Relaxed structures from a DFT study of the (100) twin boundary in β-Ga2O3

They can include metastable forms and reference structures, such as a clean host or a free molecule. Learned potentials proposed many of the starting structures, and made any amorphous part.

One form of the boundary (24 Ga and 36 O atoms), relaxed in r2SCAN:
60
Lattice="3.0397 0 0 0 5.8091 0 0 0 35.6784" pbc="T T T"
O 2.28 5.216 0.913
O 2.28 2.019 1.02
Ga 0.76 0.811 1.087
Ga 2.28 3.63 1.897
O 0.76 3.672 2.929
O 0.76 0.675 3.021
Ga 2.28 0.718 4.054
O 2.28 2.329 4.931
Ga 0.76 3.537 4.863
O 2.28 4.937 5.034
O 0.76 0.563 6.943
O 0.76 3.758 6.869
Ga 2.28 5.167 7.03
Ga 0.76 2.164 7.839
O 2.28 2.168 8.874
O 2.28 5.073 8.966
Ga 0.76 5.068 10
Ga 2.28 2.262 10.809
O 0.76 3.468 10.896
O 0.76 0.854 10.97
O 2.28 2.032 12.805
O 2.28 5.234 12.908
Ga 0.76 0.632 12.976
Ga 2.28 3.623 13.785
O 0.76 3.58 14.818
O 0.76 0.767 14.91
Ga 2.28 0.725 15.942
Ga 0.76 3.715 16.752
O 2.28 4.924 16.819
O 2.28 2.312 16.926
O 0.76 3.497 18.752
O 0.76 0.885 18.859
Ga 2.28 2.094 18.926
Ga 0.76 5.084 19.736
O 2.28 5.042 20.768
O 2.28 2.229 20.86
Ga 0.76 2.187 21.893
Ga 2.28 5.177 22.702
O 0.76 0.576 22.77
O 0.76 3.777 22.873
O 2.28 4.956 24.709
O 2.28 2.341 24.782
Ga 0.76 3.547 24.869
Ga 2.28 0.741 25.678
O 0.76 0.737 26.713
O 0.76 3.641 26.805
Ga 2.28 3.645 27.839
Ga 0.76 0.642 28.648
O 2.28 5.246 28.736
O 2.28 2.051 28.809
O 0.76 0.872 30.644
O 0.76 3.48 30.747
Ga 2.28 2.272 30.815
Ga 0.76 5.091 31.624
O 2.28 2.138 32.749
O 2.28 5.134 32.657
Ga 0.76 2.179 33.782
Ga 2.28 4.999 34.592
O 0.76 3.79 34.659
O 0.76 0.593 34.766

The cleaved cell (24 Ga and 36 O atoms), relaxed in r2SCAN:
60
Lattice="3.0397 0 0 0 5.8091 0 0 0 48.6784" pbc="T T F"
O 2.282 1.972 7.457
O 2.282 5.274 7.477
Ga 0.762 0.722 7.726
Ga 2.282 3.618 8.334
O 0.762 3.606 9.395
O 0.762 0.745 9.619
Ga 2.282 0.712 10.637
Ga 0.762 3.702 11.347
O 2.282 4.9 11.472
O 2.282 2.325 11.551
O 0.762 3.497 13.379
O 0.762 0.895 13.465
Ga 2.282 2.117 13.558
Ga 0.762 5.093 14.344
O 2.282 5.054 15.38
O 2.282 2.232 15.486
Ga 0.762 2.194 16.518
Ga 2.282 5.184 17.313
O 0.762 0.582 17.39
O 0.762 3.788 17.486
O 2.282 4.965 19.321
O 2.282 2.353 19.391
Ga 0.762 3.56 19.482
Ga 2.282 0.752 20.285
O 0.762 0.747 21.32
O 0.762 3.651 21.415
Ga 2.282 3.656 22.449
Ga 0.762 0.654 23.254
O 2.282 5.257 23.343
O 2.282 2.061 23.414
O 0.762 0.883 25.249
O 0.762 3.489 25.349
Ga 2.282 2.281 25.42
Ga 0.762 5.1 26.224
O 2.282 5.141 27.257
O 2.282 2.147 27.352
Ga 0.762 2.188 28.384
Ga 2.282 5.009 29.189
O 0.762 3.799 29.26
O 0.762 0.6 29.363
O 2.282 5.225 31.188
O 2.282 2.024 31.289
Ga 0.762 0.816 31.364
Ga 2.282 3.635 32.162
O 0.762 3.674 33.193
O 0.762 0.685 33.297
Ga 2.282 0.724 34.333
Ga 0.762 3.557 35.121
O 2.282 2.335 35.213
O 2.282 4.938 35.3
O 0.762 3.765 37.127
O 0.762 0.532 37.207
Ga 2.282 5.143 37.331
Ga 0.762 2.152 38.042
O 2.282 2.185 39.06
O 2.282 5.046 39.283
Ga 0.762 5.059 40.345
Ga 2.282 2.162 40.953
O 0.762 0.905 41.202
O 0.762 3.413 41.222
